Relaxed point defects in GaInTe2 (C2/c)

Each is one defect in a periodic cell, named by the atoms that it adds and removes. Nearby atoms may have rearranged, and its site needn't be the most stable one. Unless it was free, the lattice is the bulk crystal's, which may come from another functional.

One interstitial In atom (Ga12In13Te24, charge +2, atomic moments summing to 0.6 μB), relaxed in r2SCAN+rVV10:
49
Lattice="-0.0017 -8.4656 -7.2858 8.5838 4.2328 -7.2537 8.5872 -4.2328 7.318" pbc="T T T"
Te 10.831 -5.44 -11.621
Ga 9.68 -1.182 -9.118
Ga 7.227 -1.095 -9.082
In 7.046 -5.319 -9.02
In 9.79 -5.305 -8.962
Te 2.682 -7.288 -7.971
Te 11.203 -3.055 -7.984
Te 11.138 -7.512 -7.824
Te 14.685 -5.069 -6.751
Te 5.883 -1 -6.759
Te 5.838 -5.497 -6.465
In 1.224 -7.285 -5.555
In 9.853 -3.245 -5.501
Ga 9.937 -7.368 -5.433
In 15.661 -7.376 -5.403
Ga 7.469 -7.34 -5.376
In 7.1 -3.198 -5.41
Ga 6.989 1.021 -5.433
Ga 9.398 1.035 -5.432
Te 11.375 -5.365 -4.397
Te 2.842 -1.267 -4.3
Te 10.84 -0.887 -4.209
Te 11.27 -9.299 -4.108
Te 2.508 -5.209 -4.118
Te 6.147 -7.529 -3.077
Te 14.655 -3.327 -3.11
Te 5.925 0.87 -3.008
Te 14.39 -7.292 -2.872
Te 5.92 -3.085 -2.824
In 7.394 -5.289 -1.853
In 1.342 -0.962 -1.918
Ga 9.937 -9.496 -1.793
Ga 7.482 -9.443 -1.786
In 10.134 -5.308 -1.841
Ga 7.364 -1.084 -1.833
In 15.78 -1.127 -1.747
Ga 9.815 -1.032 -1.73
Te 11.4 -2.998 -0.802
Te 11.222 -7.548 -0.471
Te 2.157 -3.321 -0.513
Te 6.328 -0.975 0.64
Te 14.376 -1.145 0.713
Te 6.242 -5.357 0.755
In 4.282 -3.136 1.723
In 10.406 -3.154 1.828
Ga 7.486 -7.467 1.884
Ga 9.938 -7.416 1.876
In 7.704 -3.167 1.91
Te 6.126 -2.998 4.314

One interstitial In atom (Ga12In13Te24, charge -2, atomic moments summing to 0.6 μB), loosely relaxed in r2SCAN+rVV10:
49
Lattice="-0.0017 -8.4656 -7.2858 8.5838 4.2328 -7.2537 8.5872 -4.2328 7.318" pbc="T T T"
Te 5.997 -3.156 -10.177
Ga 9.781 -1.087 -9.32
In 7.405 -5.423 -9.233
In 10.153 -5.253 -9.152
Ga 7.191 -1.09 -8.908
Te 2.665 -7.353 -8.021
Te 11.083 -7.575 -7.792
Te 11.002 -3.005 -7.701
Te 5.197 -1.005 -6.887
Te 6.116 -5.466 -6.653
Te 14.817 -5.253 -6.666
In 8.738 -0.853 -6.487
Ga 6.888 0.882 -5.594
In 6.903 -2.966 -5.51
In 1.581 -7.396 -5.4
Ga 7.478 -7.387 -5.396
Ga 9.939 -7.421 -5.386
In 15.981 -7.567 -5.327
Ga 9.495 1.916 -5.297
In 9.75 -3.404 -4.906
Te 11.592 -5.623 -4.322
Te 2.843 -5.123 -4.279
Te 2.645 -1.194 -4.349
Te 3.154 -9.418 -4.236
Te 10.836 -0.658 -4.223
Te 11.156 -9.462 -4.135
Te 14.636 -3.34 -3.09
Te 5.911 0.893 -3.076
Te 6.179 -7.508 -3.049
Te 5.817 -3.083 -2.822
In 10.133 -5.348 -1.91
Ga 9.71 -0.993 -1.872
Ga 7.382 -9.585 -1.822
Ga 9.823 -9.618 -1.817
In 7.388 -5.246 -1.846
In 1.301 -1.106 -1.838
Ga 7.266 -1.061 -1.841
In 15.739 -1.119 -1.705
Te 11.201 -2.959 -0.8
Te 11.108 -7.647 -0.545
Te 2.412 -3.299 -0.492
Te 6.153 -0.897 0.6
Te 6.089 -5.503 0.7
Te 14.347 -1.107 0.751
In 9.991 -3.177 1.777
Ga 7.476 -7.487 1.894
Ga 9.935 -7.495 1.859
In 7.255 -3.198 1.862
Te 5.914 -3.085 4.366

One interstitial Ga atom (Ga13In12Te24, charge +1), relaxed in r2SCAN+rVV10:
49
Lattice="-0.0017 -8.4656 -7.2858 8.5838 4.2328 -7.2537 8.5872 -4.2328 7.318" pbc="T T T"
Te 11.011 -5.4 -11.594
Ga 7.267 -1.097 -9.083
Ga 9.715 -1.141 -9.103
In 7.098 -5.313 -9.017
In 9.838 -5.285 -8.991
Te 2.677 -7.28 -7.992
Te 11.236 -3.034 -7.982
Te 11.115 -7.525 -7.809
Te 14.682 -5.105 -6.731
Te 5.952 -0.97 -6.745
Te 5.83 -5.486 -6.486
In 1.269 -7.318 -5.536
In 9.88 -3.213 -5.498
Ga 7.419 -7.362 -5.394
Ga 9.883 -7.363 -5.43
In 15.709 -7.404 -5.395
In 7.129 -3.207 -5.422
Ga 7.145 1.034 -5.444
Ga 9.569 1.075 -5.44
Te 11.342 -5.374 -4.384
Te 2.797 -1.236 -4.332
Te 10.936 -0.897 -4.181
Te 11.206 -9.307 -4.112
Te 2.496 -5.178 -4.138
Te 6.102 -7.547 -3.082
Te 14.658 -3.33 -3.098
Te 5.989 0.888 -3.051
Te 14.416 -7.295 -2.868
Te 5.918 -3.07 -2.848
In 1.353 -1 -1.897
Ga 7.435 -9.47 -1.791
Ga 9.886 -9.5 -1.79
In 7.328 -5.306 -1.835
In 10.066 -5.301 -1.846
Ga 7.357 -1.074 -1.82
In 15.791 -1.109 -1.75
Ga 9.802 -1.041 -1.749
Te 11.347 -3.012 -0.774
Te 11.174 -7.54 -0.481
Te 2.32 -3.322 -0.536
Te 6.239 -0.97 0.623
Te 6.126 -5.399 0.746
Te 14.417 -1.176 0.733
Ga 4.291 -3.168 1.769
In 10.274 -3.148 1.831
Ga 7.447 -7.455 1.87
Ga 9.891 -7.399 1.864
In 7.559 -3.186 1.903
Te 6.038 -3.013 4.348

One interstitial Ga atom (Ga13In12Te24, charge +3), relaxed in r2SCAN+rVV10:
49
Lattice="-0.0017 -8.4656 -7.2858 8.5838 4.2328 -7.2537 8.5872 -4.2328 7.318" pbc="T T T"
Te 11.23 -5.505 -11.622
In 9.875 -5.356 -9.142
In 7.121 -5.255 -9.07
Ga 7.316 -1.104 -9.072
Ga 9.792 -1.015 -9.076
Te 2.639 -7.289 -8.008
Te 11.026 -3.078 -7.853
Te 11.016 -7.58 -7.831
Te 5.912 -0.814 -6.802
Te 5.737 -5.474 -6.602
Te 14.922 -5.042 -6.64
In 1.414 -7.422 -5.46
Ga 7.248 -7.377 -5.458
Ga 9.72 -7.423 -5.507
In 9.459 -3.198 -5.461
Ga 12.909 -3.118 -5.455
Ga 9.734 1.047 -5.471
Ga 7.273 1.077 -5.454
In 6.758 -3.131 -5.436
In 15.839 -7.419 -5.326
Te 11.041 -5.329 -4.42
Te 2.812 -1.12 -4.312
Te 11.099 -9.306 -4.172
Te 10.89 -1.053 -4.213
Te 2.631 -5.238 -4.096
Te 14.872 -3.252 -3.156
Te 6.033 -7.533 -3.086
Te 6.022 0.948 -3.101
Te 14.426 -7.226 -2.889
Te 5.741 -3.044 -2.81
In 7.233 -5.271 -1.916
Ga 9.905 -9.479 -1.79
Ga 7.436 -9.435 -1.844
In 9.98 -5.285 -1.769
In 1.406 -1.098 -1.847
Ga 9.722 -1.106 -1.79
Ga 7.25 -1.049 -1.818
In 15.825 -0.977 -1.695
Te 11.27 -3.017 -0.736
Te 11.242 -7.516 -0.546
Te 2.506 -3.334 -0.514
Te 6.028 -0.924 0.567
Te 6.274 -5.425 0.782
Te 14.478 -1.122 0.779
In 10.075 -3.144 1.822
Ga 7.761 -7.376 1.868
Ga 10.182 -7.426 1.883
In 7.318 -3.031 1.938
Te 5.976 -2.96 4.425

One interstitial Ga atom (Ga13In12Te24, charge -1), relaxed in r2SCAN+rVV10:
49
Lattice="-0.0017 -8.4656 -7.2858 8.5838 4.2328 -7.2537 8.5872 -4.2328 7.318" pbc="T T T"
Te 11.305 -5.484 -11.619
Te 14.14 -7.063 -9.639
In 9.783 -5.293 -9.234
Ga 9.723 -0.974 -9.156
Ga 7.28 -0.998 -9.07
In 7.057 -5.298 -9.01
Te 11.128 -3.041 -8.089
Te 2.691 -7.275 -8.033
Te 10.716 -7.657 -7.878
Ga 12.731 -5.554 -7.405
Te 6.064 -0.92 -6.68
Te 5.853 -5.462 -6.461
Te 15.366 -5.108 -6.469
In 1.493 -7.407 -5.474
In 9.887 -3.206 -5.529
Ga 9.771 1.075 -5.469
Ga 9.716 -7.475 -5.399
Ga 7.324 1.067 -5.366
Ga 7.283 -7.437 -5.297
In 7.141 -3.206 -5.321
In 15.953 -7.585 -5.164
Te 11.336 -5.469 -4.594
Te 2.815 -1.063 -4.403
Te 11.021 -9.533 -4.338
Te 2.447 -5.05 -4.215
Te 11.004 -0.938 -4.208
Te 14.684 -3.182 -3.041
Te 6.09 0.832 -3.003
Te 6.149 -7.428 -2.878
Te 14.399 -7.226 -2.828
Te 5.798 -3.124 -2.818
Ga 9.882 -9.584 -1.953
In 10.066 -5.249 -1.978
In 1.323 -0.961 -1.996
Ga 9.725 -1.33 -1.89
Ga 7.451 -9.51 -1.822
Ga 7.279 -1.222 -1.666
In 15.741 -0.883 -1.681
In 7.338 -5.124 -1.466
Te 11.56 -3.027 -0.973
Te 11.088 -7.553 -0.607
Te 2.404 -3.242 -0.592
Te 6.11 -1.025 0.722
Te 5.737 -5.449 0.837
Te 14.486 -1.167 0.875
In 9.803 -3.376 1.338
Ga 9.936 -7.188 1.781
Ga 7.507 -7.049 1.991
In 7.161 -3.316 2.354

One interstitial Ga atom (Ga13In12Te24, charge -3), loosely relaxed in r2SCAN+rVV10:
49
Lattice="-0.0017 -8.4656 -7.2858 8.5838 4.2328 -7.2537 8.5872 -4.2328 7.318" pbc="T T T"
Te 11.223 -5.414 -11.547
Te 5.951 -2.989 -10.128
In 9.825 -5.243 -9.054
Ga 9.941 -1.093 -9.09
In 7.082 -5.344 -8.995
Ga 7.506 -1.121 -8.951
Te 2.537 -7.323 -8.082
Te 11.421 -3.08 -8.104
Te 10.99 -7.533 -7.888
Te 14.588 -5.112 -6.689
Te 5.55 -5.53 -6.644
Te 6.473 -1.024 -6.53
Ga 7.664 1.559 -5.779
In 1.184 -7.578 -5.566
Ga 9.642 -7.292 -5.591
Ga 7.142 -7.389 -5.538
In 15.586 -7.488 -5.448
In 10.385 -2.862 -5.43
In 7.552 -3.802 -5.293
Ga 10.272 0.752 -5.341
Ga 8.641 -0.954 -4.503
Te 11.287 -5.469 -4.449
Te 2.359 -5.239 -4.317
Te 10.904 -9.325 -4.199
Te 12.052 -0.93 -3.914
Te 6.313 0.9 -3.254
Te 6.045 -7.476 -3.098
Te 14.76 -3.411 -2.969
Te 5.864 -3 -2.915
Ga 9.876 -1.091 -2.111
In 9.936 -5.273 -1.968
Ga 9.77 -9.46 -1.789
Ga 7.335 -9.428 -1.772
In 7.197 -5.208 -1.821
In 1.176 -1.166 -1.719
Ga 7.376 -1.1 -1.61
In 15.591 -1.071 -1.552
Te 11.233 -3.085 -0.746
Te 2.683 -3.325 -0.616
Te 11.093 -7.478 -0.533
Te 5.738 -0.934 0.64
Te 5.93 -5.414 0.721
Te 13.978 -1.053 0.753
In 9.841 -3.144 1.719
Ga 9.746 -7.412 1.785
In 7.102 -3.078 1.834
Ga 7.309 -7.408 1.861
Te 11.033 -5.417 2.995
Te 5.957 -2.959 4.432

One interstitial Ga atom (Ga13In12Te24, charge +2, atomic moments summing to 0.6 μB), relaxed in r2SCAN+rVV10:
49
Lattice="-0.0017 -8.4656 -7.2858 8.5838 4.2328 -7.2537 8.5872 -4.2328 7.318" pbc="T T T"
Te 11.218 -5.492 -11.613
In 9.854 -5.352 -9.131
In 7.107 -5.272 -9.074
Ga 7.327 -1.098 -9.069
Ga 9.788 -1.019 -9.077
Te 2.667 -7.271 -8.007
Te 11.06 -3.077 -7.892
Te 11.021 -7.573 -7.822
Te 5.926 -0.827 -6.797
Te 14.894 -5.066 -6.661
Te 5.762 -5.471 -6.581
Ga 9.718 -7.452 -5.495
In 1.417 -7.409 -5.468
Ga 7.253 -7.407 -5.465
In 9.533 -3.183 -5.464
Ga 7.276 1.077 -5.451
Ga 9.732 1.056 -5.467
In 6.825 -3.133 -5.434
Ga 12.893 -3.141 -5.438
In 15.846 -7.416 -5.328
Te 11.052 -5.37 -4.414
Te 2.794 -1.126 -4.337
Te 11.15 -9.308 -4.166
Te 10.914 -1.006 -4.191
Te 2.608 -5.211 -4.103
Te 6.035 -7.536 -3.089
Te 14.854 -3.252 -3.119
Te 6.007 0.927 -3.107
Te 14.431 -7.223 -2.887
Te 5.758 -3.044 -2.823
Ga 7.44 -9.444 -1.851
In 7.236 -5.272 -1.904
Ga 9.902 -9.487 -1.81
In 9.974 -5.293 -1.776
In 1.431 -1.082 -1.844
Ga 7.252 -1.055 -1.801
Ga 9.715 -1.093 -1.788
In 15.858 -0.975 -1.702
Te 11.258 -3.013 -0.74
Te 11.223 -7.524 -0.541
Te 2.509 -3.337 -0.506
Te 5.99 -0.937 0.564
Te 6.223 -5.392 0.767
Te 14.491 -1.126 0.77
In 10.069 -3.123 1.831
Ga 7.69 -7.365 1.862
Ga 10.112 -7.412 1.873
In 7.318 -3.028 1.936
Te 5.965 -2.972 4.425

One interstitial Ga atom (Ga13In12Te24, charge -2, atomic moments summing to 0.5 μB), loosely relaxed in r2SCAN+rVV10:
49
Lattice="-0.0017 -8.4656 -7.2858 8.5838 4.2328 -7.2537 8.5872 -4.2328 7.318" pbc="T T T"
Te 11.301 -5.403 -11.556
Te 5.933 -3.006 -10.117
In 9.911 -5.253 -9.065
Ga 9.9 -1.089 -9.071
In 7.176 -5.324 -9.039
Ga 7.462 -1.087 -9.008
Te 2.545 -7.338 -8.044
Te 11.364 -3.053 -8.015
Te 11.06 -7.519 -7.831
Te 14.55 -5.125 -6.695
Te 5.711 -5.526 -6.621
Te 6.359 -0.842 -6.624
Ga 7.736 1.704 -5.903
In 1.174 -7.605 -5.541
Ga 7.226 -7.443 -5.515
Ga 9.703 -7.408 -5.532
In 7.382 -3.411 -5.527
In 15.574 -7.472 -5.441
In 10.206 -2.988 -5.383
Ga 10.266 0.804 -5.349
Te 11.227 -5.5 -4.398
Ga 8.538 -0.775 -4.418
Te 2.351 -5.271 -4.279
Te 10.954 -9.393 -4.149
Te 11.918 -1.056 -3.985
Te 6.347 0.938 -3.295
Te 6.066 -7.504 -3.107
Te 14.722 -3.394 -3.017
Te 5.975 -3.029 -2.98
Ga 9.952 -1.068 -2.02
In 9.955 -5.323 -1.875
Ga 7.301 -9.474 -1.769
Ga 9.747 -9.517 -1.767
In 7.225 -5.263 -1.813
In 1.174 -1.17 -1.701
Ga 7.415 -1.063 -1.691
In 15.581 -1.065 -1.593
Te 11.223 -3.1 -0.692
Te 2.682 -3.329 -0.617
Te 11.086 -7.55 -0.496
Te 5.825 -0.937 0.599
Te 5.915 -5.413 0.7
Te 13.987 -1.049 0.739
Ga 9.734 -7.451 1.816
Ga 7.296 -7.419 1.831
In 9.849 -3.195 1.785
In 7.112 -3.111 1.839
Te 11.047 -5.467 3.019
Te 5.898 -2.986 4.403

One interstitial Te atom (Ga12In12Te25, charge +2), relaxed in r2SCAN+rVV10:
49
Lattice="-0.0017 -8.4656 -7.2858 8.5838 4.2328 -7.2537 8.5872 -4.2328 7.318" pbc="T T T"
Te 11.267 -5.476 -11.6
In 9.931 -5.306 -9.097
In 7.177 -5.328 -9.021
Ga 9.951 -1.175 -9.002
Ga 7.504 -1.355 -8.887
Te 2.86 -7.232 -7.974
Te 11.393 -3.153 -7.919
Te 11.091 -7.59 -7.844
Te 5.999 -0.921 -6.734
Te 14.73 -5.145 -6.619
Te 5.804 -5.515 -6.532
In 9.718 -3.382 -5.66
Ga 9.702 1.283 -5.603
Ga 7.3 -7.46 -5.465
Ga 9.764 -7.511 -5.505
In 1.452 -7.42 -5.507
Ga 7.254 1.109 -5.486
In 15.868 -7.439 -5.372
In 7.008 -3.237 -5.43
Te 11.074 -5.503 -4.376
Te 2.774 -1.178 -4.4
Te 11.097 -9.412 -4.174
Te 10.338 -0.947 -4.244
Te 2.585 -5.208 -4.121
Te 12.938 -2.146 -3.58
Te 6.05 0.916 -3.105
Te 6.167 -7.561 -3.028
Te 14.526 -7.277 -2.876
Te 15.532 -3.329 -2.918
Te 5.885 -3.111 -2.822
In 9.974 -5.398 -1.774
In 1.655 -1.041 -1.795
Ga 7.5 -9.457 -1.694
Ga 9.965 -9.515 -1.735
In 7.186 -5.325 -1.653
Ga 7.166 -1.067 -1.695
Ga 9.595 -1.024 -1.673
In 16.118 -0.875 -1.489
Te 11.252 -3.017 -0.931
Te 11.353 -7.539 -0.561
Te 2.627 -3.377 -0.502
Te 14.411 -1.136 0.743
Te 5.906 -0.974 0.659
Te 5.994 -5.489 1.032
Ga 7.653 -7.487 1.746
In 10.076 -3.187 1.747
Ga 10.08 -7.45 1.785
In 7.291 -3.114 1.871
Te 6.182 -2.991 4.467

One interstitial Te atom (Ga12In12Te25, charge +4), relaxed in r2SCAN+rVV10:
49
Lattice="-0.0017 -8.4656 -7.2858 8.5838 4.2328 -7.2537 8.5872 -4.2328 7.318" pbc="T T T"
Te 10.809 -5.406 -11.652
Ga 9.737 -1.213 -9.11
Ga 7.273 -1.113 -9.054
In 7.062 -5.341 -9.043
In 9.81 -5.292 -8.932
Te 2.694 -7.232 -7.987
Te 11.286 -3.062 -7.993
Te 11.138 -7.488 -7.781
Te 5.852 -1.016 -6.784
Te 14.751 -5.11 -6.727
Te 5.849 -5.528 -6.494
In 1.249 -7.183 -5.586
In 9.86 -3.266 -5.556
In 7.086 -3.204 -5.454
Ga 6.875 1.035 -5.456
Ga 9.271 1.137 -5.461
Ga 9.92 -7.368 -5.392
In 15.69 -7.442 -5.363
Ga 7.441 -7.364 -5.349
Te 11.35 -5.351 -4.372
Te 2.9 -1.263 -4.307
Te 10.688 -0.809 -4.206
Te 11.301 -9.279 -4.107
Te 2.511 -5.141 -4.125
Te 6.069 -7.543 -3.081
Te 14.666 -3.377 -3.091
Te 5.885 0.874 -3.006
Te 14.426 -7.302 -2.856
Te 5.911 -3.11 -2.869
In 7.35 -5.309 -1.862
Ga 7.326 -1.1 -1.928
In 1.395 -0.901 -1.95
Ga 9.939 -9.466 -1.824
Ga 7.479 -9.381 -1.796
In 10.095 -5.292 -1.826
In 15.81 -1.232 -1.706
Ga 9.815 -1.005 -1.624
Te 11.404 -2.988 -0.83
Te 11.203 -7.523 -0.48
Te 2.162 -3.267 -0.462
Te 6.424 -1.082 0.637
Te 14.325 -1.109 0.685
Te 6.143 -5.393 0.766
In 10.497 -3.145 1.829
Ga 7.488 -7.491 1.917
Ga 9.937 -7.347 1.853
In 7.798 -3.313 1.867
Te 4.245 -3.154 1.874
Te 6.226 -3.072 4.284

One interstitial Te atom (Ga12In12Te25, charge -2), loosely relaxed in r2SCAN+rVV10:
49
Lattice="-0.0017 -8.4656 -7.2858 8.5838 4.2328 -7.2537 8.5872 -4.2328 7.318" pbc="T T T"
Te 5.971 -2.985 -10.15
In 10.112 -5.217 -9.337
In 7.351 -5.294 -9.226
Ga 7.417 -0.981 -9.008
Ga 9.92 -0.971 -8.894
Te 2.547 -7.245 -7.975
Te 11.349 -3.05 -7.952
Te 11.005 -7.454 -7.832
Te 5.818 -1.018 -6.799
Te 14.607 -5.099 -6.678
Te 6.087 -5.328 -6.611
Ga 9.614 -0.31 -6.168
Ga 6.471 1.177 -5.459
In 1.394 -7.456 -5.404
Ga 9.845 -7.36 -5.419
In 15.787 -7.431 -5.396
Ga 7.408 -7.311 -5.432
In 10.128 -3.123 -5.394
In 7.366 -3.039 -5.442
Te 8.839 2.026 -5.245
Te 3.192 -9.323 -4.319
Te 11.361 -5.475 -4.297
Te 2.407 -5.109 -4.157
Te 11.046 -9.368 -4.084
Te 11.448 -1.002 -4.037
Te 6.12 -7.399 -3.087
Te 14.669 -3.275 -3.022
Te 5.966 -2.981 -2.963
Te 5.741 0.99 -2.907
Ga 9.852 -0.967 -1.946
Ga 7.366 -0.945 -1.916
Ga 7.298 -9.425 -1.773
In 10.038 -5.266 -1.799
In 7.307 -5.189 -1.787
Ga 9.739 -9.483 -1.747
In 15.717 -1.049 -1.553
In 1.309 -1.196 -1.541
Te 2.94 -3.296 -0.665
Te 11.176 -2.96 -0.638
Te 11.071 -7.54 -0.445
Te 6.166 -0.828 0.514
Te 5.93 -5.348 0.713
Te 13.987 -0.892 0.718
Ga 7.312 -7.353 1.853
Ga 9.753 -7.383 1.894
In 9.908 -3.156 1.891
In 7.183 -3.098 1.882
Te 11.086 -5.408 3.082
Te 5.943 -2.996 4.429

One interstitial Te atom (Ga12In12Te25, charge -4), loosely relaxed in r2SCAN+rVV10:
49
Lattice="-0.0017 -8.4656 -7.2858 8.5838 4.2328 -7.2537 8.5872 -4.2328 7.318" pbc="T T T"
Te 11.143 -5.367 -11.829
Ga 9.64 -0.942 -9.479
In 10.011 -5.171 -9.23
In 7.289 -5.136 -9.06
Ga 7.107 -1.046 -8.833
Te 2.543 -7.208 -8.132
Te 11.246 -2.94 -8.068
Te 11.019 -7.464 -7.816
Te 5.897 -5.266 -6.581
Te 14.333 -5.231 -6.644
Te 5.687 -0.876 -6.439
In 1.382 -7.124 -5.551
In 9.887 -3.026 -5.629
Ga 9.666 1.123 -5.623
Ga 9.702 -7.27 -5.486
Ga 7.21 1.078 -5.455
Ga 7.268 -7.252 -5.422
In 15.794 -7.327 -5.405
In 7.154 -3.02 -5.387
Ga 16.229 -4.493 -4.46
Te 11.112 -5.286 -4.395
Te 3.021 -5.132 -4.31
Te 10.768 -9.324 -4.185
Te 2.963 -0.823 -4.214
Te 10.939 -0.798 -4.163
Te 6.047 -7.452 -3.031
Te 14.385 -7.324 -2.953
Te 6.097 1.08 -3.027
Te 14.21 -3.343 -2.895
Te 5.953 -2.984 -2.833
In 1.112 -0.992 -2.039
In 9.828 -5.253 -1.814
In 15.53 -1.126 -1.833
Ga 9.688 -0.953 -1.791
Ga 9.737 -9.336 -1.697
Ga 7.257 -0.941 -1.747
Ga 7.253 -9.387 -1.554
In 7.074 -5.292 -1.43
Te 11.438 -7.413 -0.792
Te 2.343 -3.149 -0.694
Te 11.051 -2.952 -0.648
Te 5.96 -0.725 0.578
Te 5.272 -5.064 0.696
Te 14.415 -1.142 0.818
Te 8.296 -6.51 1.465
Ga 10.722 -7.221 1.768
In 9.641 -3.285 1.836
In 6.871 -3.134 1.888
Te 5.817 -2.88 4.504

One interstitial Te atom (Ga12In12Te25, charge +1, atomic moments summing to 0.6 μB), relaxed in r2SCAN+rVV10:
49
Lattice="-0.0017 -8.4656 -7.2858 8.5838 4.2328 -7.2537 8.5872 -4.2328 7.318" pbc="T T T"
Te 11.262 -5.479 -11.59
In 9.935 -5.314 -9.08
In 7.182 -5.323 -9.007
Ga 9.951 -1.166 -9.008
Ga 7.506 -1.321 -8.904
Te 2.848 -7.223 -7.983
Te 11.389 -3.144 -7.927
Te 11.089 -7.592 -7.819
Te 6.012 -0.919 -6.736
Te 14.742 -5.143 -6.639
Te 5.812 -5.524 -6.526
In 9.74 -3.404 -5.648
Ga 9.712 1.258 -5.584
Ga 9.776 -7.492 -5.469
In 1.452 -7.423 -5.516
Ga 7.268 1.106 -5.478
Ga 7.314 -7.474 -5.439
In 15.871 -7.431 -5.377
In 7.026 -3.241 -5.429
Te 11.165 -5.494 -4.395
Te 2.772 -1.177 -4.391
Te 11.128 -9.406 -4.161
Te 10.328 -0.969 -4.207
Te 2.556 -5.19 -4.139
Te 12.927 -2.143 -3.578
Te 6.086 0.903 -3.089
Te 6.127 -7.57 -3.039
Te 15.523 -3.311 -2.96
Te 14.536 -7.271 -2.871
Te 5.891 -3.109 -2.836
Ga 9.944 -9.505 -1.76
In 10 -5.361 -1.809
In 1.635 -1.038 -1.798
Ga 7.482 -9.482 -1.733
In 7.244 -5.333 -1.701
Ga 7.195 -1.095 -1.673
Ga 9.627 -1.074 -1.611
In 16.093 -0.867 -1.514
Te 11.272 -3.034 -0.787
Te 11.348 -7.538 -0.571
Te 2.621 -3.373 -0.499
Te 5.91 -0.977 0.662
Te 14.429 -1.141 0.755
Te 5.969 -5.475 0.88
Ga 7.624 -7.43 1.692
Ga 10.055 -7.419 1.759
In 10.01 -3.181 1.795
In 7.256 -3.154 1.902
Te 6.086 -3.012 4.485

One interstitial Te atom (Ga12In12Te25, charge +3, atomic moments summing to 0.6 μB), relaxed in r2SCAN+rVV10:
49
Lattice="-0.0017 -8.4656 -7.2858 8.5838 4.2328 -7.2537 8.5872 -4.2328 7.318" pbc="T T T"
Te 10.8 -5.502 -11.646
Ga 9.715 -1.241 -9.097
In 7.061 -5.327 -9.033
Ga 7.253 -1.081 -9.049
In 9.81 -5.345 -8.927
Te 2.726 -7.268 -7.98
Te 11.244 -3.099 -7.977
Te 11.153 -7.541 -7.817
Te 5.817 -0.994 -6.788
Te 14.763 -5.086 -6.745
Te 5.834 -5.513 -6.486
In 1.281 -7.252 -5.58
In 9.769 -3.346 -5.551
Ga 6.91 1.036 -5.471
Ga 9.982 -7.362 -5.408
In 15.716 -7.419 -5.381
Ga 7.525 -7.283 -5.373
In 7.022 -3.185 -5.432
Ga 9.306 0.97 -5.431
Te 11.389 -5.345 -4.386
Te 2.857 -1.268 -4.296
Te 10.637 -0.998 -4.177
Te 11.32 -9.302 -4.11
Te 2.494 -5.169 -4.114
Te 6.145 -7.497 -3.093
Te 14.656 -3.337 -3.094
Te 5.9 0.899 -3.029
Te 14.442 -7.284 -2.874
Te 5.89 -3.057 -2.822
In 7.374 -5.244 -1.864
Ga 7.33 -1.041 -1.852
In 1.391 -0.949 -1.899
Ga 9.964 -9.505 -1.828
Ga 7.509 -9.364 -1.808
In 10.121 -5.293 -1.841
In 15.806 -1.171 -1.737
Ga 9.772 -1.065 -1.654
Te 11.409 -3.002 -0.798
Te 11.198 -7.543 -0.481
Te 2.201 -3.33 -0.443
Te 6.389 -0.88 0.639
Te 14.355 -1.099 0.682
Te 6.166 -5.342 0.754
In 10.436 -3.156 1.834
In 7.73 -3.136 1.799
Ga 7.482 -7.456 1.914
Ga 9.93 -7.371 1.857
Te 4.253 -3.169 1.867
Te 6.191 -3.019 4.26

One interstitial Te atom (Ga12In12Te25, charge -1, atomic moments summing to 0.6 μB), loosely relaxed in r2SCAN+rVV10:
49
Lattice="-0.0017 -8.4656 -7.2858 8.5838 4.2328 -7.2537 8.5872 -4.2328 7.318" pbc="T T T"
In 10.058 -5.249 -9.368
In 7.297 -5.293 -9.201
Ga 7.413 -0.984 -8.984
Ga 9.911 -1.005 -8.981
Te 2.564 -7.239 -7.972
Te 11.306 -3.061 -7.992
Te 11.01 -7.442 -7.838
Te 5.788 -1.031 -6.809
Te 14.639 -5.113 -6.665
Te 6.066 -5.329 -6.589
Ga 10.012 -0.107 -5.998
Ga 6.414 1.139 -5.473
In 1.417 -7.454 -5.405
Ga 9.816 -7.373 -5.438
In 15.803 -7.44 -5.387
Ga 7.38 -7.339 -5.431
In 10.083 -3.099 -5.444
In 7.32 -3.036 -5.443
Te 8.784 2.004 -5.285
Te 3.175 -9.353 -4.324
Te 11.282 -5.439 -4.324
Te 2.425 -5.099 -4.188
Te 11.053 -9.348 -4.09
Te 11.503 -1.065 -3.98
Te 6.112 -7.414 -3.08
Te 14.705 -3.287 -3.01
Te 5.978 -2.986 -2.953
Te 5.724 0.983 -2.92
Te 14.56 -7.194 -2.833
Ga 9.839 -0.971 -1.89
Ga 7.351 -0.94 -1.909
Ga 9.755 -9.474 -1.751
Ga 7.315 -9.424 -1.768
In 10.019 -5.264 -1.786
In 7.293 -5.212 -1.769
In 1.3 -1.158 -1.562
In 15.71 -1.039 -1.557
Te 2.935 -3.331 -0.702
Te 11.177 -2.968 -0.626
Te 11.092 -7.531 -0.459
Te 6.139 -0.847 0.507
Te 5.918 -5.37 0.726
Te 13.992 -0.897 0.724
Ga 7.331 -7.357 1.852
Ga 9.769 -7.359 1.871
In 7.176 -3.11 1.876
In 9.9 -3.135 1.904
Te 11.096 -5.394 3.081
Te 5.949 -2.987 4.429
